Relaxed structures: Fm-3m ScAs(100) on I-42d CdGeAs2(100)

9 cells of ScAs(100) on 2 of CdGeAs2(100), with [01-1] along [001]; the film is strained by +2.7% and −2.9% in the plane and +0.2% along its normal. The learned potential PET-MAD placed the film on the substrate, for up to three pairs of terminations. DFT then relaxed up to 6 Å on each side of the interface, with the rest of the substrate held and the rest of the film rigid, and the same atoms of each slab alone.

The interface (109 As, 32 Cd, 32 Ge and 45 Sc atoms), relaxed in r2SCAN+rVV10:
218
Lattice="0 11.2657 0 -11.92 0 0 0 0 50.4" pbc="T T F"
Ge -9.542 1.925 6.855
Ge -3.582 1.925 6.855
Cd -8.89 8.522 8.201
Cd -2.93 8.522 8.201
As -6.963 6.931 8.424
As -1.003 6.931 8.424
As -9.697 3.547 8.58
As -3.737 3.547 8.58
As -7.97 1.732 8.738
As -2.01 1.732 8.738
As -10.715 10.197 8.746
As -4.755 10.197 8.746
Cd -8.752 5.803 10.04
Cd -2.792 5.803 10.04
Cd -11.816 2.871 10.085
Cd -5.856 2.871 10.085
Ge -6.031 8.477 10.058
Ge -0.071 8.477 10.058
Ge -9.02 0.016 10.187
Ge -3.06 0.016 10.187
As -10.596 7.047 11.545
As -4.636 7.047 11.545
As -7.477 9.884 11.458
As -1.517 9.884 11.458
As -10.305 1.415 11.679
As -4.345 1.415 11.679
As -7.441 4.24 11.737
As -1.481 4.24 11.737
Cd -5.96 0 13.087
Cd 0 0 13.087
Ge -8.94 2.816 13.087
Ge -2.98 2.816 13.087
Ge -5.96 5.633 13.087
Ge 0 5.633 13.087
Cd -8.94 8.449 13.087
Cd -2.98 8.449 13.087
As -10.43 4.225 14.406
As -4.47 4.225 14.406
As -7.621 1.408 14.577
As -1.661 1.408 14.577
As -7.279 7.041 14.577
As -1.319 7.041 14.577
As -10.43 9.857 14.748
As -4.47 9.857 14.748
Ge -8.94 0 16.067
Ge -2.98 0 16.067
Cd -5.96 2.816 16.067
Cd 0 2.816 16.067
Cd -8.94 5.633 16.067
Cd -2.98 5.633 16.067
Ge -5.96 8.449 16.067
Ge 0 8.449 16.067
As -7.45 9.857 17.386
As -1.49 9.857 17.386
As -10.259 1.408 17.557
As -4.299 1.408 17.557
As -10.601 7.041 17.557
As -4.641 7.041 17.557
As -7.45 4.225 17.728
As -1.49 4.225 17.728
Cd -5.96 0 19.047
Cd 0 0 19.047
Ge -8.94 2.816 19.047
Ge -2.98 2.816 19.047
Ge -5.96 5.633 19.047
Ge 0 5.633 19.047
Cd -8.94 8.449 19.047
Cd -2.98 8.449 19.047
As -10.43 4.225 20.366
As -4.47 4.225 20.366
As -7.621 1.408 20.537
As -1.661 1.408 20.537
As -7.279 7.041 20.537
As -1.319 7.041 20.537
As -10.43 9.857 20.708
As -4.47 9.857 20.708
Ge -8.94 0 22.027
Ge -2.98 0 22.027
Cd -5.96 2.816 22.027
Cd 0 2.816 22.027
Cd -8.94 5.633 22.027
Cd -2.98 5.633 22.027
Ge -5.96 8.449 22.027
Ge 0 8.449 22.027
As -7.45 9.857 23.346
As -1.49 9.857 23.346
As -10.259 1.408 23.517
As -4.299 1.408 23.517
As -10.601 7.041 23.517
As -4.641 7.041 23.517
As -7.45 4.225 23.688
As -1.49 4.225 23.688
Cd -5.96 0 25.007
Cd 0 0 25.007
Ge -8.94 2.816 25.007
Ge -2.98 2.816 25.007
Ge -5.96 5.633 25.007
Ge 0 5.633 25.007
Cd -8.94 8.449 25.007
Cd -2.98 8.449 25.007
As -10.438 4.236 26.424
As -4.511 4.188 26.361
As -1.291 7.044 26.436
As -1.604 1.436 26.453
As -7.285 6.995 26.503
As -4.474 9.912 26.487
As -7.612 1.411 26.598
As -10.419 9.889 26.614
Ge -5.946 8.547 27.801
Ge -2.985 11.252 27.826
Cd -3.016 5.731 27.904
Ge -11.899 8.457 27.886
Ge -9.018 11.257 28.077
Cd -5.803 2.679 28.205
Cd -0.107 2.834 28.165
Cd -8.938 5.709 28.184
As -1.851 9.484 29.047
As -7.63 9.553 29.303
As -4.343 7.594 29.433
As -3.807 1.418 29.607
As -10.579 7.354 29.614
As -10.188 1.484 29.675
As -1.87 4.205 29.708
As -7.349 4.209 29.83
Cd -5.527 10.854 30.036
Cd -0.287 11.225 30.041
Ge -5.824 5.917 30.233
Ge 0 5.501 30.438
Sc -2.977 8.209 32.4
Sc -3.017 0.677 32.484
As -0.916 2.464 32.528
Sc -2.872 4.309 32.45
As -4.933 6.217 32.52
Sc -10.845 8.161 32.507
As -8.898 10.05 32.549
As -0.941 10.057 32.511
Sc -10.807 0.673 32.639
As -8.88 2.507 32.633
As -4.969 2.522 32.558
Sc -6.983 4.351 32.612
As -8.906 6.288 32.562
As -0.993 6.336 32.595
Sc -7.004 8.184 32.628
As -4.977 10.018 32.591
Sc -10.835 4.349 32.699
Sc -6.952 0.662 32.771
As -2.958 8.128 35.206
As -10.897 0.631 35.333
As -2.948 0.63 35.277
Sc -8.908 2.515 35.349
Sc -4.915 2.514 35.293
Sc -0.977 2.504 35.283
As -6.923 4.385 35.342
As -2.945 4.391 35.259
Sc -4.951 6.24 35.319
Sc -8.911 6.274 35.297
Sc -0.955 6.261 35.296
As -6.911 8.138 35.304
As -10.904 8.151 35.292
Sc -8.931 10.014 35.309
Sc -4.913 10.011 35.312
Sc -0.963 10.024 35.282
As -6.918 0.626 35.371
As -10.901 4.395 35.353
Sc -10.897 0.63 38.037
Sc -6.923 0.63 38.037
Sc -2.95 0.63 38.037
As -8.91 2.507 38.037
As -4.937 2.507 38.037
As -0.963 2.507 38.037
Sc -10.897 4.385 38.037
Sc -6.923 4.385 38.037
Sc -2.95 4.385 38.037
As -8.91 6.263 38.037
As -4.937 6.263 38.037
As -0.963 6.263 38.037
Sc -10.897 8.14 38.037
Sc -6.923 8.14 38.037
Sc -2.95 8.14 38.037
As -8.91 10.018 38.037
As -4.937 10.018 38.037
As -0.963 10.018 38.037
As -10.898 0.631 40.754
As -6.925 0.631 40.754
As -2.951 0.631 40.754
Sc -8.91 2.51 40.776
Sc -4.936 2.51 40.776
Sc -0.963 2.51 40.776
As -10.898 4.386 40.754
As -6.925 4.386 40.754
As -2.951 4.386 40.754
Sc -8.91 6.266 40.776
Sc -4.936 6.266 40.776
Sc -0.963 6.266 40.776
As -10.898 8.142 40.754
As -6.925 8.142 40.754
As -2.951 8.142 40.754
Sc -8.91 10.021 40.776
Sc -4.936 10.021 40.776
Sc -0.963 10.021 40.776
Sc -10.898 0.635 43.393
Sc -6.925 0.635 43.393
Sc -2.952 0.635 43.393
Sc -10.898 4.39 43.393
Sc -6.925 4.39 43.393
Sc -2.952 4.39 43.393
Sc -10.898 8.145 43.393
Sc -6.925 8.145 43.393
Sc -2.952 8.145 43.393
As -8.909 2.509 43.577
As -4.935 2.509 43.577
As -0.962 2.509 43.577
As -8.909 6.265 43.577
As -4.935 6.265 43.577
As -0.962 6.265 43.577
As -8.909 10.02 43.577
As -4.935 10.02 43.577
As -0.962 10.02 43.577

The strained slab of Fm-3m ScAs(100) alone (45 As and 45 Sc atoms), relaxed in r2SCAN+rVV10:
90
Lattice="0 11.2657 0 -11.92 0 0 0 0 25.6" pbc="T T F"
As -8.91 2.495 7.26
As -4.936 2.495 7.26
As -0.963 2.495 7.26
As -8.91 6.25 7.26
As -4.937 6.25 7.261
As -0.963 6.251 7.26
As -8.911 10.005 7.26
As -4.937 10.005 7.259
As -0.964 10.005 7.261
Sc -10.9 0.622 7.444
Sc -6.926 0.621 7.444
Sc -2.954 0.62 7.445
Sc -10.9 4.376 7.444
Sc -6.926 4.376 7.444
Sc -2.952 4.376 7.445
Sc -10.9 8.132 7.444
Sc -6.928 8.131 7.444
Sc -2.954 8.131 7.445
As -10.899 0.617 10.084
As -6.926 0.617 10.084
As -2.953 0.617 10.084
Sc -8.912 2.495 10.058
Sc -4.939 2.495 10.06
Sc -0.965 2.496 10.059
As -10.899 4.373 10.084
As -6.926 4.372 10.084
As -2.952 4.372 10.084
Sc -8.912 6.25 10.06
Sc -4.939 6.25 10.059
Sc -0.966 6.25 10.059
As -10.9 8.128 10.084
As -6.926 8.128 10.084
As -2.953 8.127 10.084
Sc -8.912 10.006 10.059
Sc -4.939 10.005 10.059
Sc -0.965 10.005 10.058
Sc -10.897 0.615 12.8
Sc -6.924 0.615 12.8
Sc -2.95 0.615 12.8
As -8.911 2.493 12.8
As -4.937 2.493 12.8
As -0.964 2.493 12.8
Sc -10.897 4.371 12.8
Sc -6.924 4.371 12.8
Sc -2.95 4.371 12.8
As -8.911 6.248 12.8
As -4.937 6.248 12.8
As -0.964 6.248 12.8
Sc -10.897 8.126 12.8
Sc -6.924 8.126 12.8
Sc -2.95 8.126 12.8
As -8.911 10.004 12.8
As -4.937 10.004 12.8
As -0.964 10.004 12.8
As -10.898 0.617 15.517
As -6.925 0.617 15.517
As -2.952 0.617 15.517
Sc -8.91 2.496 15.539
Sc -4.937 2.496 15.539
Sc -0.963 2.496 15.539
As -10.898 4.372 15.517
As -6.925 4.372 15.517
As -2.952 4.372 15.517
Sc -8.91 6.251 15.539
Sc -4.937 6.251 15.539
Sc -0.963 6.251 15.539
As -10.898 8.127 15.517
As -6.925 8.127 15.517
As -2.952 8.127 15.517
Sc -8.91 10.007 15.539
Sc -4.937 10.007 15.539
Sc -0.963 10.007 15.539
Sc -10.899 0.621 18.156
Sc -6.925 0.621 18.156
Sc -2.952 0.621 18.156
Sc -10.899 4.376 18.156
Sc -6.925 4.376 18.156
Sc -2.952 4.376 18.156
Sc -10.899 8.131 18.156
Sc -6.925 8.131 18.156
Sc -2.952 8.131 18.156
As -8.909 2.495 18.341
As -4.935 2.495 18.341
As -0.962 2.495 18.341
As -8.909 6.25 18.341
As -4.935 6.25 18.341
As -0.962 6.25 18.341
As -8.909 10.006 18.341
As -4.935 10.006 18.341
As -0.962 10.006 18.341

The interface (109 As, 32 Cd, 32 Ge and 45 Sc atoms), relaxed in r2SCAN+rVV10:
218
Lattice="0 11.2657 0 -11.92 0 0 0 0 50.4" pbc="T T F"
As -7.054 0.452 7.03
As -1.094 0.452 7.03
As -11.176 10.051 7.238
As -5.216 10.051 7.238
Ge -8.968 11.015 8.584
Ge -3.008 11.015 8.584
Ge -6.465 8.421 8.687
Ge -0.505 8.421 8.687
Cd -6.384 2.296 8.765
Cd -0.424 2.296 8.765
Cd -8.351 6.512 8.873
Cd -2.391 6.512 8.873
As -10.137 1.492 9.902
As -4.177 1.492 9.902
As -10.712 7.091 9.909
As -4.752 7.091 9.909
As -7.474 4.28 10.122
As -1.514 4.28 10.122
As -7.612 9.88 10.248
As -1.652 9.88 10.248
Cd -11.797 0.12 11.493
Cd -5.838 0.12 11.493
Ge -8.937 2.848 11.507
Ge -2.977 2.848 11.507
Ge -11.874 5.62 11.482
Ge -5.914 5.62 11.482
Cd -9.107 8.306 11.617
Cd -3.147 8.306 11.617
As -10.43 4.225 12.839
As -4.47 4.225 12.839
As -7.621 1.408 13.01
As -1.661 1.408 13.01
As -7.279 7.041 13.01
As -1.319 7.041 13.01
As -10.43 9.857 13.18
As -4.47 9.857 13.18
Ge -8.94 0 14.5
Ge -2.98 0 14.5
Cd -5.96 2.816 14.5
Cd 0 2.816 14.5
Cd -8.94 5.633 14.5
Cd -2.98 5.633 14.5
Ge -5.96 8.449 14.5
Ge 0 8.449 14.5
As -7.45 9.857 15.819
As -1.49 9.857 15.819
As -10.259 1.408 15.99
As -4.299 1.408 15.99
As -10.601 7.041 15.99
As -4.641 7.041 15.99
As -7.45 4.225 16.16
As -1.49 4.225 16.16
Cd -5.96 0 17.48
Cd 0 0 17.48
Ge -8.94 2.816 17.48
Ge -2.98 2.816 17.48
Ge -5.96 5.633 17.48
Ge 0 5.633 17.48
Cd -8.94 8.449 17.48
Cd -2.98 8.449 17.48
As -10.43 4.225 18.799
As -4.47 4.225 18.799
As -7.621 1.408 18.97
As -1.661 1.408 18.97
As -7.279 7.041 18.97
As -1.319 7.041 18.97
As -10.43 9.857 19.14
As -4.47 9.857 19.14
Ge -8.94 0 20.46
Ge -2.98 0 20.46
Cd -5.96 2.816 20.46
Cd 0 2.816 20.46
Cd -8.94 5.633 20.46
Cd -2.98 5.633 20.46
Ge -5.96 8.449 20.46
Ge 0 8.449 20.46
As -7.45 9.857 21.779
As -1.49 9.857 21.779
As -10.259 1.408 21.95
As -4.299 1.408 21.95
As -10.601 7.041 21.95
As -4.641 7.041 21.95
As -7.45 4.225 22.12
As -1.49 4.225 22.12
Cd -5.96 0 23.44
Cd 0 0 23.44
Ge -8.94 2.816 23.44
Ge -2.98 2.816 23.44
Ge -5.96 5.633 23.44
Ge 0 5.633 23.44
Cd -8.94 8.449 23.44
Cd -2.98 8.449 23.44
As -10.43 4.225 24.759
As -4.47 4.225 24.759
As -7.621 1.408 24.93
As -1.661 1.408 24.93
As -7.279 7.041 24.93
As -1.319 7.041 24.93
As -10.43 9.857 25.101
As -4.47 9.857 25.101
Ge -3.042 0.063 26.405
Cd -5.932 2.806 26.367
Cd -2.788 5.453 26.37
Cd -9.035 5.736 26.404
Ge -6.007 8.507 26.402
Ge -8.915 11.203 26.396
Cd -11.872 2.778 26.522
Ge -0.018 8.494 26.454
As -4.583 6.984 27.593
As -1.458 10.056 27.74
As -4.316 1.45 27.923
As -7.575 4.132 27.892
As -7.516 9.846 27.87
As -10.139 1.26 27.988
As -10.684 7.043 27.996
As -1.467 4.177 28.228
Ge -5.971 5.564 28.956
Cd -3.156 8.487 29.068
Cd -6.181 0.318 29.442
Ge -8.339 2.291 29.364
Ge -2.815 2.554 29.564
Ge -0.011 5.614 29.635
Cd -9.296 8.604 29.589
Cd -11.745 11.181 29.714
As -10.411 3.306 30.308
As -4.253 4.497 30.277
As -7.066 7.124 30.425
As -0.965 8.086 30.413
As -5.566 0.064 32.102
As -9.578 0.033 32.193
As -1.546 0.095 32.172
As -5.645 3.795 32.231
As -5.488 7.61 32.244
Sc -7.642 1.889 32.276
Sc -3.499 1.979 32.341
As -1.567 3.862 32.393
As -9.623 7.614 32.364
Sc -3.526 9.533 32.42
Sc -11.537 1.969 32.489
As -9.545 3.896 32.482
Sc -11.596 5.752 32.5
Sc -11.543 9.465 32.512
Sc -7.587 9.467 32.463
Sc -7.62 5.727 32.578
Sc -3.556 5.661 32.58
As -1.688 7.558 32.621
As -7.556 1.979 35.034
Sc -9.551 0.103 35.125
Sc -5.59 0.115 35.115
Sc -1.606 0.104 35.132
As -11.546 1.957 35.147
As -3.597 1.962 35.069
As -7.566 9.496 35.102
As -3.62 9.497 35.079
Sc -9.589 3.825 35.203
Sc -5.553 3.841 35.156
Sc -1.609 3.846 35.157
As -11.542 5.733 35.173
As -7.577 5.715 35.178
As -3.61 5.746 35.184
Sc -9.575 7.619 35.163
Sc -5.62 7.601 35.162
Sc -1.584 7.638 35.248
As -11.54 9.511 35.164
As -9.559 0.1 37.869
As -5.585 0.1 37.869
As -1.612 0.1 37.869
Sc -11.545 1.978 37.869
Sc -7.572 1.978 37.869
Sc -3.599 1.978 37.869
As -9.559 3.855 37.869
As -5.585 3.855 37.869
As -1.612 3.855 37.869
Sc -11.545 5.733 37.869
Sc -7.572 5.733 37.869
Sc -3.599 5.733 37.869
As -9.559 7.61 37.869
As -5.585 7.61 37.869
As -1.612 7.61 37.869
Sc -11.545 9.488 37.869
Sc -7.572 9.488 37.869
Sc -3.599 9.488 37.869
Sc -9.558 0.103 40.608
Sc -5.585 0.103 40.608
Sc -1.611 0.103 40.608
As -11.547 1.979 40.586
As -7.573 1.979 40.586
As -3.6 1.979 40.586
Sc -9.558 3.858 40.608
Sc -5.585 3.858 40.608
Sc -1.611 3.858 40.608
As -11.547 5.734 40.586
As -7.573 5.734 40.586
As -3.6 5.734 40.586
Sc -9.558 7.613 40.608
Sc -5.585 7.613 40.608
Sc -1.611 7.613 40.608
As -11.547 9.49 40.586
As -7.573 9.49 40.586
As -3.6 9.49 40.586
Sc -11.547 1.983 43.225
Sc -7.574 1.983 43.225
Sc -3.6 1.983 43.225
Sc -11.547 5.738 43.225
Sc -7.574 5.738 43.225
Sc -3.6 5.738 43.225
Sc -11.547 9.493 43.225
Sc -7.574 9.493 43.225
Sc -3.6 9.493 43.225
As -9.557 0.102 43.409
As -5.584 0.102 43.409
As -1.61 0.102 43.409
As -9.557 3.857 43.409
As -5.584 3.857 43.409
As -1.61 3.857 43.409
As -9.557 7.612 43.409
As -5.584 7.612 43.409
As -1.61 7.612 43.409
